Relaxed structures from a DFT study of Pt(MeCp)Me3 adsorbed on hydroxylated hexagonal La2O3(0001), with 10.0 OH per nm²

They can include metastable forms and reference structures, such as a clean host or a free molecule. Learned potentials proposed many of the starting structures, and made any amorphous part.

A slab (C9H28La36O60Pt), relaxed in r2SCAN+rVV10 with the first 45 atoms held:
134
Lattice="11.7859 0 0 -5.893 10.2069 0 0 0 33" pbc="T T F"
O 1.963 1.134 5
O 5.891 1.134 5
O 9.82 1.134 5
O -0.001 4.536 5
O 3.927 4.536 5
O 7.856 4.536 5
O -1.966 7.938 5
O 1.963 7.938 5
O 5.891 7.938 5
La -0.001 2.267 5.603
La 3.928 2.267 5.603
La 7.856 2.267 5.603
La -1.965 5.67 5.603
La 1.963 5.67 5.603
La 5.892 5.67 5.603
La -3.93 9.072 5.603
La -0.001 9.072 5.603
La 3.928 9.072 5.603
O 3.926 0 7.106
O 7.855 0 7.106
O 11.784 0 7.106
O 1.962 3.402 7.106
O 5.891 3.402 7.106
O 9.82 3.402 7.106
O -0.002 6.805 7.106
O 3.926 6.805 7.106
O 7.855 6.805 7.106
La 1.96 1.131 8.585
La 5.888 1.131 8.585
La 9.817 1.131 8.585
La -0.005 4.533 8.585
La 3.924 4.533 8.585
La 7.853 4.533 8.585
La -1.969 7.936 8.585
La 1.96 7.936 8.585
La 5.888 7.936 8.585
O -0.004 2.265 9.241
O 3.924 2.265 9.241
O 7.853 2.265 9.241
O -1.968 5.668 9.241
O 1.96 5.668 9.241
O 5.889 5.668 9.241
O -3.933 9.07 9.241
O -0.004 9.07 9.241
O 3.924 9.07 9.241
O 5.878 1.048 11.011
O 1.893 1.159 11.042
O 9.889 1.184 11.048
O 5.886 7.937 10.962
O 3.975 4.57 11.105
O 7.776 4.573 11.076
O -1.915 7.875 11.123
O 1.946 7.904 11.133
O 0.002 4.563 11.263
La 3.908 2.216 11.681
La 7.847 2.223 11.685
La 5.886 5.785 11.74
La -3.958 9.072 11.744
La 0 9.071 11.657
La 3.988 9.115 11.744
La 0.001 2.251 11.789
La -2.069 5.626 11.753
La 2.049 5.643 11.76
O 5.849 2.77 13.214
O 2.502 3.179 13.345
O 9.152 3.273 13.348
O -4.045 7.135 13.309
O 4.06 7.311 13.318
O 6.045 9.863 13.254
O 3.635 0.126 13.401
O 8.139 0.251 13.408
H 5.875 3.645 13.679
O 0.046 8.656 13.985
O -1.665 5.844 14.121
O 1.765 5.797 14.149
O 5.839 5.182 14.243
O -0.103 2.364 14.309
La 1.918 1.273 14.688
La 5.896 7.84 14.743
La 5.896 0.766 14.756
La 8.057 4.729 14.832
La 9.629 1.439 14.858
La 3.695 4.557 14.91
La -1.994 8.003 14.902
La 2.114 7.998 14.893
La 0.011 4.625 15.152
O 4.133 2.2 15.71
O 7.404 2.485 15.74
O 4.336 9.473 15.797
O -4.073 9.413 15.92
O 3.885 6.653 16.211
O -3.855 6.686 16.33
O 0.062 6.876 16.272
O 1.832 3.534 16.414
O -1.886 3.617 16.36
O 1.608 9.866 16.432
H 3.881 9.357 16.639
O -1.174 9.656 16.556
H 4.07 2.203 16.67
H 7.476 2.266 16.676
H -4.076 8.855 16.704
H -2.014 10.027 16.848
H 0.837 9.639 16.972
H 5.726 3.799 17.084
H -0.041 7.287 17.135
H 3.944 6.677 17.169
H 9.617 3.635 17.277
H -3.792 6.58 17.283
H 1.905 3.435 17.366
H 5.783 5.352 17.946
C 5.389 4.336 17.975
H 4.295 4.387 17.994
H 5.344 0.634 18.303
H 7.926 4.592 18.292
H 7.992 0.333 18.761
H 8.45 2.958 18.778
C 7.934 3.865 19.107
C 5.404 1.106 19.277
H 3.335 1.934 19.587
Pt 6.027 3.324 19.659
C 7.845 0.444 19.838
C 4.335 1.777 19.965
H 8.471 4.29 19.957
H 6.568 5.903 20.024
C 6.534 1.084 20.138
H 8.674 1.017 20.259
H 1.988 9.651 20.28
C 5.939 5.183 20.549
H 4.908 5.541 20.543
C 4.812 2.169 21.239
C 6.178 1.761 21.349
H 6.289 5.093 21.578
H 4.25 2.707 21.988
H 6.816 1.892 22.209

A slab (C9H28La36O60Pt), relaxed in r2SCAN+rVV10 with the first 45 atoms held:
134
Lattice="11.7859 0 0 -5.893 10.2069 0 0 0 33" pbc="T T F"
O 1.963 1.134 5
O 5.891 1.134 5
O 9.82 1.134 5
O -0.001 4.536 5
O 3.927 4.536 5
O 7.856 4.536 5
O -1.966 7.938 5
O 1.963 7.938 5
O 5.891 7.938 5
La -0.001 2.267 5.603
La 3.928 2.267 5.603
La 7.856 2.267 5.603
La -1.965 5.67 5.603
La 1.963 5.67 5.603
La 5.892 5.67 5.603
La -3.93 9.072 5.603
La -0.001 9.072 5.603
La 3.928 9.072 5.603
O 3.926 0 7.106
O 7.855 0 7.106
O 11.784 0 7.106
O 1.962 3.402 7.106
O 5.891 3.402 7.106
O 9.82 3.402 7.106
O -0.002 6.805 7.106
O 3.926 6.805 7.106
O 7.855 6.805 7.106
La 1.96 1.131 8.585
La 5.888 1.131 8.585
La 9.817 1.131 8.585
La -0.005 4.533 8.585
La 3.924 4.533 8.585
La 7.853 4.533 8.585
La -1.969 7.936 8.585
La 1.96 7.936 8.585
La 5.888 7.936 8.585
O -0.004 2.265 9.241
O 3.924 2.265 9.241
O 7.853 2.265 9.241
O -1.968 5.668 9.241
O 1.96 5.668 9.241
O 5.889 5.668 9.241
O -3.933 9.07 9.241
O -0.004 9.07 9.241
O 3.924 9.07 9.241
O 5.879 1.05 11.011
O 1.893 1.163 11.039
O 9.887 1.175 11.048
O 5.886 7.932 10.959
O 3.974 4.567 11.101
O 7.783 4.57 11.081
O -1.913 7.883 11.118
O 1.94 7.908 11.131
O -0.003 4.561 11.264
La 3.908 2.217 11.676
La 7.85 2.221 11.686
La 5.885 5.779 11.732
La -3.963 9.077 11.739
La 0 9.074 11.664
La 3.99 9.105 11.749
La -0.001 2.247 11.794
La -2.067 5.636 11.752
La 2.047 5.648 11.754
O 5.849 2.777 13.211
O 6.021 9.858 13.223
O 2.482 3.192 13.325
O 9.185 3.258 13.347
O -4.034 7.148 13.295
O 4.053 7.246 13.297
O 3.627 0.141 13.411
O 8.132 0.254 13.412
H 5.882 3.648 13.683
O 0.027 8.675 14.001
O 1.733 5.813 14.14
O -1.668 5.858 14.125
O 5.856 5.189 14.245
O -0.092 2.343 14.339
La 1.945 1.296 14.695
La 5.906 7.81 14.718
La 5.887 0.782 14.775
La 9.634 1.43 14.846
La 8.07 4.723 14.834
La 3.685 4.599 14.858
La -2.012 8.016 14.921
La 2.088 8.003 14.916
La 0.001 4.625 15.147
O 4.164 2.275 15.708
O 7.422 2.486 15.732
O 4.259 9.385 15.696
O -4.176 9.443 15.931
O 3.888 6.6 16.261
O 7.914 6.69 16.289
O 0.064 6.878 16.278
O 1.849 3.538 16.404
O -1.916 3.675 16.375
O 1.563 9.863 16.453
H 3.969 2.293 16.65
H 4.03 9.189 16.612
O -1.206 9.675 16.556
H 7.506 2.279 16.669
H -4.13 8.92 16.738
H 0.776 9.688 16.993
H -1.951 10.102 16.985
H -0.15 0.59 17.117
H -0.03 7.279 17.147
H 7.884 6.627 17.248
H 3.846 6.673 17.219
H 9.734 3.506 17.31
H 1.835 3.529 17.364
H 8.968 0.615 17.684
C 11.174 0.938 18.032
H 5.831 7.773 17.984
C 9.784 0.953 18.322
H 2.807 8.297 18.648
H -4.632 8.501 18.942
C 6.14 8.092 18.983
C 0.092 1.364 19.206
H 1.163 1.463 19.306
H 3.802 7.133 19.572
H 6.137 7.226 19.645
C 3.383 8.141 19.565
C 9.628 1.394 19.68
Pt 4.87 9.569 19.652
H 8.691 1.525 20.201
C -0.866 1.658 20.219
H 2.72 8.25 20.424
C 5.246 8.812 21.532
C -0.569 2.157 21.59
H -0.476 3.246 21.587
H 5.018 7.749 21.596
H 6.299 8.966 21.777
H 0.369 1.746 21.967
H 4.622 9.351 22.248
H 10.422 1.892 22.288

A slab (C9H28La36O60Pt), relaxed in r2SCAN+rVV10 with the first 45 atoms held:
134
Lattice="11.7859 0 0 -5.893 10.2069 0 0 0 33" pbc="T T F"
O 1.963 1.134 5
O 5.891 1.134 5
O 9.82 1.134 5
O -0.001 4.536 5
O 3.927 4.536 5
O 7.856 4.536 5
O -1.966 7.938 5
O 1.963 7.938 5
O 5.891 7.938 5
La -0.001 2.267 5.603
La 3.928 2.267 5.603
La 7.856 2.267 5.603
La -1.965 5.67 5.603
La 1.963 5.67 5.603
La 5.892 5.67 5.603
La -3.93 9.072 5.603
La -0.001 9.072 5.603
La 3.928 9.072 5.603
O 3.926 0 7.106
O 7.855 0 7.106
O 11.784 0 7.106
O 1.962 3.402 7.106
O 5.891 3.402 7.106
O 9.82 3.402 7.106
O -0.002 6.805 7.106
O 3.926 6.805 7.106
O 7.855 6.805 7.106
La 1.96 1.131 8.585
La 5.888 1.131 8.585
La 9.817 1.131 8.585
La -0.005 4.533 8.585
La 3.924 4.533 8.585
La 7.853 4.533 8.585
La -1.969 7.936 8.585
La 1.96 7.936 8.585
La 5.888 7.936 8.585
O -0.004 2.265 9.241
O 3.924 2.265 9.241
O 7.853 2.265 9.241
O -1.968 5.668 9.241
O 1.96 5.668 9.241
O 5.889 5.668 9.241
O -3.933 9.07 9.241
O -0.004 9.07 9.241
O 3.924 9.07 9.241
O 5.878 1.045 11.009
O 1.891 1.162 11.045
O 9.892 1.178 11.044
O 5.882 7.941 10.961
O 3.971 4.569 11.105
O 7.778 4.571 11.082
O -1.912 7.88 11.117
O 1.944 7.905 11.133
O 0 4.562 11.257
La 3.909 2.215 11.676
La 7.85 2.218 11.682
La -2.068 5.634 11.749
La 5.887 5.788 11.735
La -3.959 9.071 11.744
La 0 9.07 11.663
La 3.988 9.113 11.749
La -0.006 2.252 11.796
La 2.044 5.643 11.756
O 5.851 2.763 13.214
O 2.491 3.177 13.332
O 9.181 3.253 13.335
O -4.053 7.119 13.276
O 4.043 7.305 13.325
O 6.065 9.871 13.257
O 3.641 0.125 13.415
O 8.142 0.253 13.398
H 5.863 3.643 13.672
O 0.052 8.663 14
O -1.664 5.859 14.119
O 5.823 5.18 14.223
O 1.746 5.793 14.152
O -0.115 2.361 14.345
La 1.909 1.277 14.674
La 5.894 0.769 14.764
La 8.05 4.722 14.792
La 5.911 7.814 14.753
La 9.61 1.428 14.865
La 3.677 4.562 14.886
La -1.994 8.007 14.932
La 2.117 7.988 14.896
La -0.007 4.631 15.172
O 4.141 2.22 15.736
O 7.382 2.512 15.735
O 4.35 9.444 15.782
O -4.085 9.402 15.912
O 3.911 6.601 16.236
O 7.906 6.63 16.256
O 0.056 6.877 16.283
O 1.814 3.535 16.408
O -1.927 3.642 16.385
O 1.708 9.925 16.399
H 7.502 2.235 16.65
H 3.828 9.39 16.593
O -1.087 9.632 16.587
H 4.08 2.235 16.695
H -4.086 9.068 16.816
H 0.973 9.767 17.009
H -1.821 10.052 17.041
H -0.04 7.339 17.121
H -3.851 6.737 17.21
H 3.972 6.752 17.183
H 1.978 3.408 17.346
H 9.538 3.704 17.288
H -0.225 0.64 17.374
H 2.548 0.944 17.724
H -0.347 2.324 17.881
H 5.848 8.587 17.897
C -0.305 1.294 18.248
H -2.414 8.038 18.411
C 2.212 0.942 18.749
H 6.303 7.076 18.728
H 10.538 1.069 18.751
C 6.033 8.123 18.871
C 0.855 1.105 19.16
H -3.374 6.77 19.236
C -2.913 7.755 19.342
H 5.112 8.167 19.459
H 4.096 0.675 19.935
C 3.026 0.819 19.922
Pt -4.294 9.197 19.857
H -2.163 7.692 20.133
C 0.831 1.062 20.583
C 2.177 0.895 21.05
H 6.884 6.906 21.064
H -0.049 1.17 21.198
C 7.082 7.917 21.421
H 6.203 8.286 21.951
H 2.488 0.827 22.081
H -3.849 7.895 22.098

A slab (C9H28La36O60Pt), relaxed in r2SCAN+rVV10 with the first 45 atoms held:
134
Lattice="11.7859 0 0 -5.893 10.2069 0 0 0 33" pbc="T T F"
O 1.963 1.134 5
O 5.891 1.134 5
O 9.82 1.134 5
O -0.001 4.536 5
O 3.927 4.536 5
O 7.856 4.536 5
O -1.966 7.938 5
O 1.963 7.938 5
O 5.891 7.938 5
La -0.001 2.267 5.603
La 3.928 2.267 5.603
La 7.856 2.267 5.603
La -1.965 5.67 5.603
La 1.963 5.67 5.603
La 5.892 5.67 5.603
La -3.93 9.072 5.603
La -0.001 9.072 5.603
La 3.928 9.072 5.603
O 3.926 0 7.106
O 7.855 0 7.106
O 11.784 0 7.106
O 1.962 3.402 7.106
O 5.891 3.402 7.106
O 9.82 3.402 7.106
O -0.002 6.805 7.106
O 3.926 6.805 7.106
O 7.855 6.805 7.106
La 1.96 1.131 8.585
La 5.888 1.131 8.585
La 9.817 1.131 8.585
La -0.005 4.533 8.585
La 3.924 4.533 8.585
La 7.853 4.533 8.585
La -1.969 7.936 8.585
La 1.96 7.936 8.585
La 5.888 7.936 8.585
O -0.004 2.265 9.241
O 3.924 2.265 9.241
O 7.853 2.265 9.241
O -1.968 5.668 9.241
O 1.96 5.668 9.241
O 5.889 5.668 9.241
O -3.933 9.07 9.241
O -0.004 9.07 9.241
O 3.924 9.07 9.241
O 5.88 1.048 11.01
O 1.893 1.16 11.042
O 9.891 1.184 11.044
O 5.884 7.937 10.962
O 3.971 4.567 11.107
O 7.78 4.571 11.078
O -1.912 7.877 11.119
O 1.941 7.904 11.128
O 0.001 4.562 11.265
La 3.908 2.212 11.682
La 7.851 2.221 11.686
La 5.888 5.782 11.732
La -3.957 9.072 11.74
La 0 9.072 11.658
La 3.983 9.117 11.738
La 0 2.249 11.8
La -2.068 5.63 11.755
La 2.048 5.645 11.76
O 5.851 2.765 13.215
O 6.04 9.869 13.242
O 2.502 3.166 13.347
O 9.171 3.267 13.342
O -4.043 7.123 13.28
O 4.037 7.302 13.307
O 3.64 0.121 13.412
O 8.147 0.244 13.4
H 5.872 3.643 13.676
O 0.047 8.656 13.992
O -1.671 5.849 14.139
O 5.833 5.182 14.233
O 1.749 5.786 14.154
O -0.101 2.361 14.335
La 1.92 1.268 14.703
La 5.894 7.835 14.712
La 5.901 0.766 14.767
La 8.056 4.723 14.814
La 9.627 1.423 14.866
La 3.688 4.549 14.896
La -1.985 8.01 14.916
La 2.113 7.985 14.891
La 0.001 4.624 15.178
O 4.141 2.204 15.724
O 7.399 2.497 15.723
O 4.39 9.474 15.82
O -4.062 9.394 15.901
O 3.888 6.649 16.197
O 7.849 6.697 16.303
O 0.063 6.88 16.285
O 1.837 3.54 16.418
O -1.913 3.622 16.382
O 1.697 9.903 16.397
H 7.514 2.252 16.647
H -4.04 8.779 16.642
H 3.844 9.396 16.613
O -1.111 9.634 16.577
H 4.076 2.229 16.683
H 0.969 9.76 17.019
H -1.879 10.066 16.962
H 5.778 4.88 17.059
H 4.02 6.646 17.148
H -0.047 7.383 17.098
H 7.621 6.451 17.207
H 9.613 3.648 17.307
H 1.922 3.416 17.366
H 5.936 8.232 17.888
C 5.444 4.465 18.016
H 5.783 3.432 18.092
H 4.35 4.483 18.061
H -3.077 7.989 18.481
H 7.872 3.783 18.644
H 8.656 5.382 18.662
C 5.912 7.865 18.904
C 8 4.704 19.215
H 3.729 7.422 19.218
C -3.365 8.209 19.511
Pt 6.184 5.621 19.563
C 4.734 7.451 19.613
H -3.238 9.285 19.662
C 7.014 7.81 19.8
H 8.465 4.461 20.173
H -2.666 7.696 20.173
H 6.288 3.068 20.305
H 4.699 3.764 20.69
C 5.775 3.946 20.695
C 5.113 7.139 20.939
C 6.523 7.341 21.06
H 6.112 4.133 21.715
H 4.455 6.785 21.718
H 7.113 7.214 21.955
